Relaxed point defects in GaAgMgTe3 (Cc)

Each is one defect in a periodic cell, named by the atoms that it adds and removes. Nearby atoms may have rearranged, and its site needn't be the most stable one. Unless it was free, the lattice is the bulk crystal's, which may come from another functional.

Ga in place of one Ag atom (Ag7Ga9Mg8Te24, charge +2), relaxed in r2SCAN+rVV10:
48
Lattice="-6.2241 -6.7783 7.1379 6.2241 -6.7783 -7.1379 9.0283 -6.7783 7.4152" pbc="T T T"
Ga 5.125 -7.829 -3.517
Te 3.84 -10.011 -2.813
Te 7.555 -7.897 -2.687
Te 3.743 -5.724 -2.621
Mg 3.809 -10.173 -0.064
Ga 0.153 -12.482 -0.01
Ga 3.839 -5.632 0.045
Ag 7.531 -7.991 0.071
Ga 7.693 -12.48 0.242
Mg 11.359 -10.148 0.214
Te 2.557 -12.423 0.866
Te 6.264 -5.704 0.92
Te 2.562 -3.528 0.9
Te 6.374 -10.333 0.955
Te 2.448 -7.83 0.967
Te 10.147 -12.474 1.056
Ag 2.536 -12.356 3.627
Mg -1.236 -10.145 3.607
Ag -1.225 -5.625 3.579
Mg 6.367 -10.178 3.701
Ag 6.331 -5.584 3.675
Mg 2.591 -3.428 3.661
Ag 10.167 -12.33 3.812
Ga 2.587 -7.87 3.791
Ga 6.415 -14.64 3.857
Te -2.52 -7.881 4.438
Te 1.356 -10.037 4.522
Te 5.065 -7.889 4.471
Te 5.196 -16.814 4.604
Te 8.967 -9.997 4.635
Te 8.96 -14.679 4.69
Te 5.128 -12.503 4.722
Te 1.327 -5.729 4.686
Ag -2.42 -7.978 7.214
Ag 5.128 -7.98 7.234
Ga 8.969 -14.7 7.327
Mg 1.383 -10.197 7.29
Ga 5.22 -12.556 7.379
Mg 9.016 -10.077 7.375
Te 7.855 -16.987 8.19
Te 7.755 -12.519 8.2
Te 4.035 -10.346 8.163
Te 3.889 -14.62 8.342
Te 0.178 -7.847 8.321
Te 7.725 -7.733 8.355
Mg 4.03 -10.261 10.926
Ga 4.073 -14.642 11.023
Te 2.7 -12.524 11.895

Ga in place of one Mg atom (Ag16Ga17Mg15Te48, charge +1), relaxed in r2SCAN+rVV10:
96
Lattice="4.8221 0 -14.4144 -15.2524 0 -0.2773 -7.6262 13.5566 -0.1386" pbc="T T T"
Ga -14.203 7.907 -14.737
Ga -10.362 1.073 -14.644
Ga -2.694 1.056 -14.536
Te -11.669 3.228 -13.872
Te -11.699 7.997 -13.913
Te -15.496 10.026 -13.942
Te -7.954 10.014 -13.868
Te -7.908 1.102 -13.826
Te -4.168 7.912 -13.77
Te -11.662 12.424 -13.766
Te -0.272 1.118 -13.687
Te -4.03 3.172 -13.746
Te -7.924 5.727 -13.655
Te -4.1 12.523 -13.574
Te -0.258 5.777 -13.512
Mg -15.505 10.139 -11.176
Ag -7.874 1.198 -11.067
Mg -11.679 3.36 -11.108
Ag -11.658 7.998 -11.138
Mg -7.895 10.133 -11.052
Mg -4.042 3.337 -10.981
Ga -7.75 5.689 -10.967
Ag -4.072 7.984 -11.01
Ga -11.557 12.438 -11.015
Ag -0.243 1.22 -10.929
Ga -3.956 12.483 -10.889
Ga -0.135 5.725 -10.821
Te -16.761 12.441 -10.361
Te -12.928 5.691 -10.321
Te -12.889 10.316 -10.266
Te -9.063 3.55 -10.213
Te -5.302 5.648 -10.18
Te -5.274 10.332 -10.156
Te -9.112 12.447 -10.233
Te -1.431 3.57 -10.072
Te -5.287 0.999 -9.991
Te -9.09 7.799 -10.047
Te -1.495 7.817 -9.895
Te 2.33 1.034 -9.829
Ag -12.898 5.587 -7.553
Ag -16.712 12.344 -7.604
Mg -9.063 3.414 -7.455
Ga -16.602 7.854 -7.488
Mg -12.877 10.187 -7.502
Ag -9.069 12.345 -7.469
Ga -12.778 1.075 -7.424
Ag -5.268 5.566 -7.419
Ga -8.955 7.844 -7.358
Mg -5.252 10.199 -7.384
Ga -5.144 1.049 -7.288
Mg -1.439 3.42 -7.311
Te -14.075 3.23 -6.681
Te -14.157 7.896 -6.672
Te -17.89 10.002 -6.709
Te -10.328 1.113 -6.632
Te -6.446 3.205 -6.557
Te -6.506 7.886 -6.563
Te -10.259 9.993 -6.616
Te -2.695 1.105 -6.493
Te -10.315 5.737 -6.455
Te -14.138 12.493 -6.481
Te -6.495 12.518 -6.37
Te -2.696 5.739 -6.306
Ag -10.296 1.217 -3.881
Mg -14.087 3.361 -3.921
Ag -14.117 7.977 -3.922
Mg -17.924 10.14 -3.947
Mg -10.252 10.134 -3.861
Mg -6.456 3.37 -3.799
Ga -10.166 5.691 -3.78
Ag -6.486 7.983 -3.808
Ga -13.945 12.506 -3.799
Ag -2.647 1.221 -3.739
Ga -6.357 12.483 -3.692
Ga -2.547 5.694 -3.633
Te -19.159 12.454 -3.161
Te -15.362 5.66 -3.083
Te -11.479 3.559 -3.001
Te -15.275 10.319 -2.964
Te -11.502 12.441 -3.021
Te -3.855 3.556 -2.862
Te -7.727 5.661 -2.949
Te -11.523 7.812 -2.873
Te -7.654 10.334 -2.929
Te -7.708 1.031 -2.785
Te -3.898 7.808 -2.706
Te -0.074 1.036 -2.631
Ag -19.085 12.355 -0.405
Ag -15.327 5.593 -0.332
Ga -15.292 10.189 -0.318
Ag -11.496 12.355 -0.269
Mg -11.471 3.407 -0.248
Ag -7.694 5.58 -0.183
Ga -11.423 7.815 -0.207
Mg -7.684 10.2 -0.176
Mg -3.849 3.437 -0.107

One Ag vacancy (Ag15Ga16Mg16Te48, charge -1), relaxed in r2SCAN+rVV10:
95
Lattice="4.8221 0 -14.4144 -15.2524 0 -0.2773 -7.6262 13.5566 -0.1386" pbc="T T T"
Ga -14.101 7.838 -14.688
Mg -10.518 10.097 -14.662
Ga -10.397 1.146 -14.603
Ga -2.731 1.076 -14.495
Ga -6.568 7.813 -14.534
Te -11.519 3.396 -13.97
Te -11.638 7.681 -14.027
Te -15.451 9.982 -13.948
Te -7.918 1.122 -13.847
Te -4.1 7.897 -13.769
Te -7.856 10 -13.818
Te -0.273 1.137 -13.703
Te -4.068 3.215 -13.747
Te -8.05 5.788 -13.689
Te -11.699 12.506 -13.717
Te -4.082 12.533 -13.582
Te -0.266 5.733 -13.519
Ag -11.67 7.977 -11.301
Mg -11.664 3.376 -11.223
Mg -15.474 10.137 -11.193
Ag -7.879 1.222 -11.087
Mg -7.864 10.13 -11.061
Mg -4.047 3.358 -10.987
Ga -7.746 5.705 -11.047
Ag -4.054 7.985 -11.009
Ga -11.57 12.472 -11.037
Ag -0.24 1.209 -10.943
Ga -3.946 12.488 -10.906
Ga -0.119 5.703 -10.846
Te -16.745 12.442 -10.375
Te -12.923 5.671 -10.315
Te -12.851 10.298 -10.293
Te -9.068 3.577 -10.217
Te -5.313 5.66 -10.171
Te -9.118 12.442 -10.233
Te -1.437 3.559 -10.066
Te -9.11 7.802 -10.067
Te -5.25 10.339 -10.134
Te -5.294 1.024 -9.973
Te 2.351 1.058 -9.851
Te -1.468 7.811 -9.901
Ag -12.896 5.587 -7.559
Ag -16.706 12.347 -7.611
Mg -9.062 3.426 -7.467
Ga -16.584 7.838 -7.492
Mg -12.882 10.172 -7.524
Ag -9.078 12.348 -7.47
Ga -12.777 1.092 -7.435
Ag -5.262 5.566 -7.405
Ga -8.959 7.846 -7.39
Mg -5.247 10.201 -7.372
Ga -5.146 1.059 -7.285
Mg -1.442 3.421 -7.307
Te -14.082 3.235 -6.66
Te -17.887 9.992 -6.729
Te -10.326 1.122 -6.627
Te -14.15 7.886 -6.644
Te -6.515 7.893 -6.559
Te -10.264 9.99 -6.603
Te -2.7 1.113 -6.472
Te -6.452 3.209 -6.529
Te -14.123 12.501 -6.503
Te -10.312 5.742 -6.443
Te -6.493 12.529 -6.371
Te -2.681 5.736 -6.289
Mg -17.889 10.118 -3.956
Ag -10.292 1.217 -3.862
Mg -14.132 3.453 -3.888
Ag -14.161 7.857 -3.87
Mg -6.451 3.353 -3.762
Ga -10.179 5.704 -3.752
Ag -6.466 7.99 -3.793
Mg -10.275 10.125 -3.834
Ga -13.99 12.449 -3.804
Ag -2.654 1.218 -3.704
Ga -6.361 12.507 -3.676
Ga -2.483 5.703 -3.592
Te -19.156 12.436 -3.164
Te -11.489 3.559 -2.988
Te -7.725 5.66 -2.957
Te -15.276 10.3 -3.032
Te -11.531 12.438 -3.023
Te -7.66 10.347 -2.925
Te -7.704 1.021 -2.765
Te -3.854 3.569 -2.845
Te -15.403 5.635 -2.838
Te -11.521 7.809 -2.824
Te -3.893 7.797 -2.692
Te -0.065 1.058 -2.618
Ag -19.116 12.355 -0.396
Ag -11.492 12.351 -0.257
Mg -11.534 3.487 -0.209
Ag -7.673 5.565 -0.19
Mg -7.642 10.205 -0.16
Mg -3.739 3.429 -0.072

Mg in place of one Ga atom (Ag16Ga15Mg17Te48, charge -1), relaxed in r2SCAN+rVV10:
96
Lattice="4.8221 0 -14.4144 -15.2524 0 -0.2773 -7.6262 13.5566 -0.1386" pbc="T T T"
Ga -14.184 7.871 -14.682
Mg -10.344 1.073 -14.634
Mg -6.596 3.384 -14.596
Ga -2.71 1.069 -14.473
Mg 0.977 3.46 -14.481
Ga -6.557 7.828 -14.541
Te -11.734 7.922 -13.899
Te -15.484 10.019 -13.948
Te -7.802 1.132 -13.765
Te -11.728 3.296 -13.849
Te -4.107 7.872 -13.754
Te -7.871 9.968 -13.795
Te -0.261 1.115 -13.697
Te -3.969 3.238 -13.719
Te -11.684 12.515 -13.705
Te -7.902 5.717 -13.638
Te -0.292 5.774 -13.49
Te -4.135 12.436 -13.533
Mg -15.497 10.159 -11.187
Mg -11.714 3.395 -11.143
Ag -11.688 8.001 -11.144
Ag -7.88 1.213 -11.031
Mg -4.045 3.353 -10.963
Ga -7.774 5.687 -10.956
Ag -4.073 7.975 -10.999
Mg -7.867 10.131 -11.04
Ga -11.568 12.486 -11.026
Ag -0.238 1.214 -10.939
Ga -3.974 12.432 -10.914
Ga -0.135 5.722 -10.813
Te -16.778 12.437 -10.355
Te -12.95 5.699 -10.269
Te -12.884 10.344 -10.26
Te -9.1 3.56 -10.184
Te -9.118 12.445 -10.225
Te -1.433 3.565 -10.053
Te -5.323 5.652 -10.148
Te -5.274 10.302 -10.09
Te -5.296 1.03 -9.964
Te -9.111 7.806 -10.027
Te -1.489 7.827 -9.894
Te 2.346 1.025 -9.847
Ag -16.718 12.352 -7.604
Ga -12.778 1.064 -7.458
Ag -12.894 5.592 -7.521
Ga -16.596 7.853 -7.489
Mg -12.884 10.206 -7.503
Ag -9.08 12.345 -7.466
Mg -9.078 3.414 -7.435
Ag -5.27 5.565 -7.39
Mg -5.256 10.17 -7.355
Ga -5.144 1.069 -7.293
Mg -1.434 3.418 -7.297
Ga -8.971 7.845 -7.344
Te -14.064 3.224 -6.698
Te -14.151 7.909 -6.672
Te -17.895 9.994 -6.721
Te -10.342 1.115 -6.603
Te -10.271 9.996 -6.584
Te -2.704 1.113 -6.488
Te -6.46 3.209 -6.524
Te -6.528 7.875 -6.524
Te -14.133 12.525 -6.501
Te -10.321 5.737 -6.419
Te -6.486 12.498 -6.402
Te -2.688 5.738 -6.291
Mg -17.914 10.15 -3.961
Mg -14.078 3.338 -3.935
Ag -14.102 7.98 -3.911
Ag -10.3 1.211 -3.841
Mg -6.463 3.354 -3.761
Ag -6.476 8.004 -3.765
Mg -10.263 10.141 -3.818
Ga -13.983 12.485 -3.815
Ag -2.669 1.216 -3.735
Ga -10.18 5.695 -3.734
Ga -6.372 12.517 -3.724
Ga -2.54 5.698 -3.601
Te -19.181 12.439 -3.157
Te -15.342 5.649 -3.084
Te -15.296 10.339 -3.061
Te -11.48 3.563 -2.958
Te -7.721 5.663 -2.959
Te -11.537 12.447 -3.012
Te -7.658 10.356 -2.913
Te -3.86 3.559 -2.84
Te -11.515 7.813 -2.818
Te -7.708 1.031 -2.748
Te -0.07 1.042 -2.732
Te -3.885 7.81 -2.68
Ag -19.094 12.369 -0.387
Ag -15.313 5.589 -0.316
Mg -15.287 10.204 -0.305
Ag -11.502 12.323 -0.25
Ag -7.662 5.585 -0.206
Mg -7.689 10.2 -0.14
